Relaxed structures: Pna21 BeSiN2(010) on R-3c Ga2O3(10-11)

2 cells of BeSiN2(010) on 2 of Ga2O3(10-11), with [100] along [1-210]; the film is strained by +0.6% and +0.3% in the plane and +0.0% along its normal. The learned potential PET-MAD placed the film on the substrate, for up to three pairs of terminations. DFT then relaxed up to 6 Å on each side of the interface, with the rest of the substrate held and the rest of the film rigid, and the same atoms of each slab alone.

The interface (24 Be, 36 Ga, 48 N, 54 O and 24 Si atoms), relaxed in r2SCAN+rVV10:
186
Lattice="4.9855 0 0 0 9.3991 0 0 0 50.4" pbc="T T F"
O 1.039 4.528 7.421
O 3.531 9.228 7.421
Ga 2.547 3.928 8.165
Ga 0.054 8.627 8.165
O 3.785 2.564 8.273
O 1.293 7.264 8.273
Ga 2.792 0.969 8.629
Ga 0.299 5.668 8.629
O 0.962 0.725 8.912
O 3.454 5.424 8.912
O 1.707 3.15 9.728
O 4.2 7.849 9.728
Ga 0.027 2.318 9.827
Ga 2.52 7.018 9.827
O 3.581 0.952 10.392
O 1.088 5.652 10.392
Ga 2.489 4.293 10.975
Ga 4.981 8.993 10.975
O 4.247 3.575 11.167
O 1.755 8.275 11.167
O 0.776 1.322 11.634
O 3.269 6.022 11.634
Ga 2.5 0.604 11.99
Ga 0.008 5.304 11.99
O 1.485 3.942 12.51
O 3.978 8.642 12.51
Ga 0 2.582 12.884
Ga 2.493 7.282 12.884
O 3.249 1.837 13.26
O 0.756 6.537 13.26
O 4.229 4.328 13.698
O 1.736 9.028 13.698
Ga 2.493 3.583 14.074
Ga 0 8.283 14.074
O 0.98 2.238 14.507
O 3.473 6.938 14.507
Ga 2.493 0.894 14.939
Ga 0 5.593 14.939
O 4.229 0.149 15.315
O 1.736 4.848 15.315
O 3.249 2.64 15.754
O 0.756 7.339 15.754
Ga 0 1.895 16.129
Ga 2.493 6.594 16.129
O 1.513 0.55 16.562
O 4.005 5.249 16.562
Ga 2.493 3.905 16.994
Ga 0 8.604 16.994
O 0.756 3.159 17.37
O 3.249 7.859 17.37
O 4.229 0.951 17.809
O 1.736 5.65 17.809
Ga 2.493 0.206 18.184
Ga 0 4.905 18.184
O 3.473 3.561 18.617
O 0.98 8.26 18.617
Ga 0 2.216 19.049
Ga 2.493 6.915 19.049
O 1.736 1.471 19.425
O 4.229 6.17 19.425
O 0.756 3.962 19.864
O 3.249 8.661 19.864
Ga 2.492 3.25 20.222
Ga 0.028 7.956 20.322
O 4.028 1.769 20.683
O 1.484 6.612 20.688
Ga 2.437 0.583 20.968
Ga 4.978 5.227 21.109
O 3.222 4.558 21.379
O 0.85 9.191 21.525
O 1.805 2.195 21.868
O 4.165 7.039 22.01
Ga 0.07 1.491 22.346
Ga 2.433 6.26 22.352
O 1.026 4.903 22.677
Ga 2.602 3.558 23.038
O 4.28 2.909 23.2
O 4.367 0.239 23.623
Ga 4.918 7.837 23.563
O 1.675 7.281 23.773
O 3.401 5.217 24.012
Ga 0.077 4.275 24.282
O 1.532 2.967 24.367
O 4.004 7.666 25.23
Ga 2.557 6.384 25.307
Ga 4.111 0.206 25.534
Ga 1.044 2.146 25.833
O 4.211 2.343 25.839
O 1.067 5.133 25.766
O 1.086 0.28 25.854
Si 1.792 4.625 27.21
N 3.345 5.283 27.179
N 3.379 0.436 27.273
Be 3.487 2.183 27.26
N 1.825 7.495 27.278
Si 1.816 9.194 27.286
N 1.827 2.873 27.353
Be 3.357 6.844 27.541
Be 4.236 4.608 28.55
N 0.943 0.475 28.635
N 0.909 5.159 28.617
Si 0.935 6.898 28.647
Be 4.259 9.282 28.648
Si 0.932 2.232 28.718
N 4.284 2.804 28.685
N 4.299 7.51 28.719
N 3.448 0.478 30.115
Si 3.43 2.233 30.101
N 1.785 2.796 30.109
Be 1.756 4.585 30.086
N 3.439 5.175 30.108
Si 3.423 6.923 30.128
N 1.778 7.484 30.077
Be 1.766 9.272 30.099
N 0.928 0.443 31.546
Be 0.941 2.229 31.545
N 4.245 2.823 31.518
Si 4.266 4.578 31.519
N 0.924 5.144 31.544
Be 0.939 6.925 31.533
N 4.242 7.526 31.529
Si 4.269 9.281 31.528
N 3.419 0.444 32.941
N 3.419 5.143 32.941
Be 3.432 2.227 32.961
N 1.741 2.825 32.98
Si 1.778 4.575 32.962
Be 3.432 6.927 32.961
N 1.741 7.524 32.98
Si 1.778 9.275 32.962
N 0.957 0.473 34.377
Si 0.926 2.228 34.397
N 4.269 2.791 34.415
Be 4.254 4.58 34.398
N 0.957 5.173 34.377
Si 0.926 6.928 34.397
N 4.269 7.49 34.415
Be 4.254 9.28 34.398
N 3.451 0.473 35.848
Si 3.419 2.228 35.831
N 1.776 2.791 35.813
Be 1.762 4.58 35.83
N 3.451 5.173 35.848
Si 3.419 6.928 35.831
N 1.776 7.49 35.813
Be 1.762 9.28 35.83
N 4.233 2.825 37.249
N 4.233 7.524 37.249
N 0.927 0.443 37.285
Be 0.939 2.227 37.267
Si 4.271 4.575 37.265
N 0.927 5.142 37.285
Be 0.939 6.927 37.267
Si 4.271 9.275 37.265
N 3.419 0.444 38.679
Be 3.432 2.227 38.699
N 1.746 2.825 38.714
Si 1.778 4.575 38.7
N 3.419 5.143 38.679
Be 3.432 6.927 38.699
N 1.746 7.525 38.714
Si 1.778 9.275 38.7
N 0.957 0.476 40.104
Si 0.925 2.227 40.119
N 4.261 2.787 40.142
Be 4.26 4.574 40.083
N 0.957 5.176 40.104
Si 0.925 6.926 40.119
N 4.261 7.487 40.142
Be 4.26 9.274 40.083
N 3.437 0.485 41.602
Si 3.412 2.237 41.588
N 1.777 2.8 41.552
Be 1.8 4.593 41.645
N 3.437 5.185 41.602
Si 3.412 6.937 41.588
N 1.777 7.5 41.552
Be 1.8 9.292 41.645
Si 4.519 4.495 42.736
Si 4.519 9.195 42.736
Be 0.805 2.104 42.782
Be 0.805 6.804 42.782
N 4.307 2.857 42.922
N 4.307 7.556 42.922
N 0.959 0.538 42.988
N 0.959 5.238 42.988

The strained slab of Pna21 BeSiN2(010) alone (24 Be, 48 N and 24 Si atoms), relaxed in r2SCAN+rVV10:
96
Lattice="4.9855 0 0 0 9.3991 0 0 0 28.8" pbc="T T F"
N 3.45 0.522 6.511
N 3.45 5.222 6.512
N 1.812 2.843 6.582
N 1.812 7.543 6.581
Be 3.306 2.092 6.707
Be 3.306 6.792 6.707
Si 2.022 4.482 6.76
Si 2.022 9.181 6.759
N 0.94 0.469 7.903
Si 0.921 2.225 7.915
Be 4.29 4.577 7.864
N 0.941 5.169 7.903
Si 0.921 6.925 7.914
Be 4.29 9.276 7.863
N 4.27 2.79 7.956
N 4.27 7.49 7.956
N 3.448 0.461 9.402
Si 3.419 2.214 9.387
N 1.768 2.774 9.367
Be 1.77 4.561 9.413
N 3.448 5.161 9.402
Si 3.418 6.914 9.387
N 1.767 7.474 9.367
Be 1.77 9.26 9.412
N 0.926 0.43 10.83
Be 0.937 2.215 10.812
N 4.24 2.811 10.799
Si 4.268 4.565 10.809
N 0.926 5.13 10.83
Be 0.937 6.915 10.813
N 4.24 7.511 10.799
Si 4.268 9.264 10.809
N 3.42 0.431 12.224
Be 3.433 2.214 12.244
Si 1.778 4.562 12.245
N 3.42 5.13 12.224
Be 3.433 6.914 12.244
Si 1.778 9.262 12.245
N 1.741 2.812 12.263
N 1.741 7.511 12.263
N 0.958 0.46 13.661
Si 0.927 2.215 13.68
N 4.27 2.777 13.699
Be 4.254 4.567 13.681
N 0.958 5.16 13.661
Si 0.927 6.915 13.68
N 4.27 7.477 13.699
Be 4.254 9.266 13.681
N 3.451 0.46 15.131
Si 3.419 2.215 15.114
N 1.777 2.778 15.096
Be 1.762 4.567 15.113
N 3.451 5.16 15.131
Si 3.419 6.915 15.114
N 1.777 7.477 15.096
Be 1.762 9.267 15.113
N 4.233 2.812 16.532
Si 4.271 4.562 16.548
N 4.233 7.511 16.532
Si 4.271 9.262 16.548
N 0.928 0.43 16.568
Be 0.94 2.214 16.55
N 0.928 5.129 16.568
Be 0.94 6.914 16.55
N 3.42 0.431 17.962
Be 3.433 2.214 17.982
N 1.746 2.812 17.997
Si 1.778 4.562 17.983
N 3.42 5.13 17.962
Be 3.433 6.914 17.982
N 1.746 7.512 17.997
Si 1.778 9.262 17.983
N 0.957 0.463 19.387
Si 0.925 2.214 19.402
N 4.262 2.774 19.425
Be 4.261 4.561 19.366
N 0.957 5.163 19.387
Si 0.925 6.913 19.402
N 4.262 7.474 19.425
Be 4.261 9.26 19.366
N 1.777 2.787 20.835
N 1.777 7.487 20.835
N 3.437 0.472 20.885
Si 3.413 2.224 20.872
Be 1.801 4.58 20.929
N 3.437 5.172 20.885
Si 3.413 6.923 20.872
Be 1.801 9.279 20.929
Si 4.519 4.482 22.019
Si 4.519 9.181 22.019
Be 0.805 2.091 22.065
Be 0.805 6.791 22.065
N 4.308 2.844 22.205
N 4.308 7.543 22.205
N 0.96 0.525 22.271
N 0.96 5.225 22.271

The interface (24 Be, 36 Ga, 48 N, 54 O and 24 Si atoms), relaxed in r2SCAN+rVV10:
186
Lattice="4.9855 0 0 0 9.3991 0 0 0 50.4" pbc="T T F"
O 1.039 4.528 7.377
O 3.531 9.228 7.377
Ga 2.547 3.928 8.12
Ga 0.054 8.627 8.12
O 3.785 2.564 8.229
O 1.293 7.264 8.229
Ga 2.792 0.969 8.585
Ga 0.299 5.668 8.585
O 0.962 0.725 8.868
O 3.454 5.424 8.868
O 1.707 3.15 9.683
O 4.2 7.849 9.683
Ga 0.027 2.318 9.782
Ga 2.52 7.018 9.782
O 3.581 0.952 10.348
O 1.088 5.652 10.348
Ga 2.489 4.293 10.931
Ga 4.981 8.993 10.931
O 4.247 3.575 11.123
O 1.755 8.275 11.123
O 0.776 1.322 11.59
O 3.269 6.022 11.59
Ga 2.5 0.604 11.946
Ga 0.008 5.304 11.946
O 1.485 3.942 12.466
O 3.978 8.642 12.466
Ga 0 2.582 12.84
Ga 2.493 7.282 12.84
O 3.249 1.837 13.215
O 0.756 6.537 13.215
O 4.229 4.328 13.654
O 1.736 9.028 13.654
Ga 2.493 3.583 14.03
Ga 0 8.283 14.03
O 0.98 2.238 14.462
O 3.473 6.938 14.462
Ga 2.493 0.894 14.895
Ga 0 5.593 14.895
O 4.229 0.149 15.27
O 1.736 4.848 15.27
O 3.249 2.64 15.709
O 0.756 7.339 15.709
Ga 0 1.895 16.085
Ga 2.493 6.594 16.085
O 1.513 0.55 16.517
O 4.005 5.249 16.517
Ga 2.493 3.905 16.95
Ga 0 8.604 16.95
O 0.756 3.159 17.325
O 3.249 7.859 17.325
O 4.229 0.951 17.764
O 1.736 5.65 17.764
Ga 2.493 0.206 18.14
Ga 0 4.905 18.14
O 3.473 3.561 18.572
O 0.98 8.26 18.572
Ga 0 2.216 19.005
Ga 2.493 6.915 19.005
O 1.736 1.471 19.38
O 4.229 6.17 19.38
O 0.756 3.962 19.819
O 3.249 8.661 19.819
Ga 2.502 3.272 20.19
Ga 0.016 7.899 20.233
O 4.029 1.768 20.64
O 1.518 6.62 20.63
Ga 2.425 0.578 20.926
Ga 0.04 5.248 21.073
O 3.286 4.525 21.357
O 0.77 9.206 21.514
O 1.821 2.164 21.844
O 4.239 7.014 21.935
Ga 0.045 1.509 22.301
Ga 2.513 6.291 22.402
O 1.117 4.917 22.599
Ga 2.68 3.527 23.019
O 4.354 2.886 23.215
Ga 0.205 8.097 23.215
O 1.819 7.504 23.559
O 4.246 0.169 23.73
O 3.463 5.143 23.976
Ga 0.234 4.391 24.184
O 1.569 2.979 24.341
Ga 3.373 0.175 25.573
Ga 0.889 1.964 25.592
O 3.876 2.175 25.739
O 1.082 5.102 25.676
O 1.534 0.279 25.783
Ga 2.867 5.552 25.757
O 3.483 7.3 25.834
N 3.889 4.633 27.143
Be 0.543 5.323 27.209
Si 4.06 2.915 27.257
Si 4.17 7.611 27.321
N 4.156 9.327 27.29
Be 0.769 0.421 27.391
N 0.708 2.312 27.416
N 0.72 6.966 27.413
N 3.219 2.31 28.636
Be 3.272 0.525 28.666
Si 1.604 2.916 28.74
N 1.513 4.644 28.691
Be 3.193 5.237 28.655
N 3.237 6.997 28.673
Si 1.6 7.548 28.72
N 1.609 9.314 28.743
Si 0.764 0.525 30.143
N 0.782 2.284 30.133
Be 4.091 2.882 30.134
N 4.07 4.658 30.129
Si 0.728 5.24 30.128
Be 4.089 7.567 30.134
N 4.104 9.365 30.143
N 0.786 6.987 30.166
N 1.59 4.656 31.538
Si 3.249 0.526 31.557
N 3.274 2.282 31.572
Be 1.586 2.879 31.57
Si 3.233 5.224 31.556
N 3.272 6.978 31.581
Be 1.589 7.572 31.575
N 1.607 9.362 31.555
Be 0.764 0.523 32.995
N 0.749 2.312 33.012
Si 4.092 2.874 32.994
N 4.061 4.629 32.974
Be 0.764 5.222 32.995
N 0.749 7.012 33.012
Si 4.092 7.574 32.994
N 4.061 9.329 32.974
Be 3.256 0.523 34.427
N 3.242 2.312 34.41
Si 1.6 2.874 34.428
N 1.568 4.63 34.445
Be 3.256 5.222 34.427
N 3.242 7.012 34.41
Si 1.6 7.574 34.428
N 1.568 9.329 34.445
N 0.786 2.278 35.845
N 0.786 6.977 35.845
Si 0.748 0.527 35.862
Be 4.079 2.875 35.864
N 4.091 4.66 35.882
Si 0.748 5.227 35.862
Be 4.079 7.575 35.864
N 4.091 9.36 35.882
Si 3.241 0.528 37.297
N 3.278 2.278 37.315
Be 1.586 2.876 37.296
N 1.599 4.659 37.276
Si 3.241 5.227 37.297
N 3.278 6.978 37.315
Be 1.586 7.575 37.296
N 1.599 9.359 37.276
Be 0.764 0.523 38.733
N 0.747 2.31 38.746
Si 4.092 2.874 38.733
N 4.061 4.629 38.713
Be 0.764 5.222 38.733
N 0.747 7.01 38.746
Si 4.092 7.574 38.733
N 4.061 9.329 38.713
Be 3.247 0.531 40.115
N 3.245 2.304 40.137
Si 1.604 2.873 40.147
Be 3.247 5.231 40.115
N 3.245 7.003 40.137
Si 1.604 7.573 40.147
N 1.561 4.63 40.17
N 1.561 9.33 40.17
Si 0.753 0.521 41.616
N 0.801 2.273 41.589
N 4.119 4.636 41.642
Si 0.753 5.221 41.616
N 0.801 6.973 41.589
N 4.119 9.335 41.642
Be 4.115 2.87 41.691
Be 4.115 7.57 41.691
Si 3.097 0.678 42.79
Be 1.814 2.972 42.801
Si 3.097 5.378 42.79
Be 1.814 7.671 42.801
N 3.254 2.28 43.018
N 1.636 4.582 42.953
N 3.254 6.98 43.018
N 1.636 9.282 42.953

The strained slab of Pna21 BeSiN2(010) alone (24 Be, 48 N and 24 Si atoms), relaxed in r2SCAN+rVV10:
96
Lattice="4.9855 0 0 0 9.3991 0 0 0 28.8" pbc="T T F"
N 4.076 4.606 6.517
N 4.076 9.305 6.517
N 0.706 2.213 6.578
N 0.706 6.913 6.578
Be 0.539 0.596 6.725
Si 4.224 3.002 6.731
Be 0.539 5.295 6.725
Si 4.224 7.701 6.731
Be 3.212 0.498 7.843
Be 3.212 5.197 7.843
N 3.212 2.262 7.896
Si 1.589 2.848 7.918
N 3.211 6.962 7.896
Si 1.589 7.547 7.918
N 1.552 4.603 7.952
N 1.552 9.303 7.952
Si 0.747 0.5 9.391
N 0.786 2.259 9.373
Be 4.092 2.857 9.415
N 4.09 4.63 9.403
Si 0.747 5.199 9.391
N 0.786 6.958 9.373
Be 4.092 7.556 9.415
N 4.09 9.329 9.403
Si 3.244 0.498 10.808
N 3.272 2.254 10.828
Be 1.588 2.851 10.812
N 1.602 4.633 10.8
Si 3.244 5.197 10.808
N 3.272 6.954 10.828
Be 1.588 7.55 10.812
N 1.601 9.333 10.8
Be 0.765 0.498 12.246
Si 4.092 2.85 12.246
N 4.061 4.605 12.226
Be 0.765 5.198 12.246
Si 4.092 7.55 12.246
N 4.061 9.305 12.226
N 0.749 2.288 12.264
N 0.749 6.987 12.264
Be 3.257 0.498 13.678
N 3.242 2.288 13.661
Si 1.6 2.85 13.68
N 1.568 4.605 13.697
Be 3.257 5.198 13.678
N 3.242 6.987 13.661
Si 1.6 7.55 13.68
N 1.568 9.305 13.697
Si 0.748 0.503 15.113
N 0.786 2.253 15.097
Be 4.079 2.851 15.116
N 4.091 4.636 15.134
Si 0.748 5.202 15.113
N 0.786 6.953 15.097
Be 4.079 7.55 15.116
N 4.091 9.335 15.134
Si 3.241 0.503 16.549
Be 1.586 2.851 16.548
N 1.599 4.635 16.528
Si 3.241 5.203 16.549
Be 1.586 7.551 16.548
N 1.599 9.334 16.528
N 3.278 2.254 16.567
N 3.278 6.953 16.567
Be 0.765 0.498 17.985
N 0.747 2.286 17.998
Si 4.092 2.85 17.984
N 4.061 4.605 17.965
Be 0.765 5.198 17.985
N 0.747 6.985 17.998
Si 4.092 7.55 17.984
N 4.061 9.305 17.965
Be 3.247 0.507 19.366
N 3.245 2.279 19.388
Si 1.604 2.849 19.399
N 1.562 4.606 19.422
Be 3.247 5.207 19.366
N 3.245 6.979 19.388
Si 1.604 7.548 19.399
N 1.562 9.305 19.422
N 0.801 2.249 20.841
N 0.801 6.948 20.841
Si 0.753 0.497 20.868
Be 4.115 2.846 20.943
N 4.119 4.611 20.894
Si 0.753 5.197 20.868
Be 4.115 7.546 20.943
N 4.119 9.311 20.894
Si 3.097 0.654 22.042
Si 3.097 5.353 22.042
Be 1.814 2.947 22.053
Be 1.814 7.647 22.053
N 1.636 4.558 22.205
N 1.636 9.257 22.205
N 3.254 2.256 22.27
N 3.254 6.955 22.27
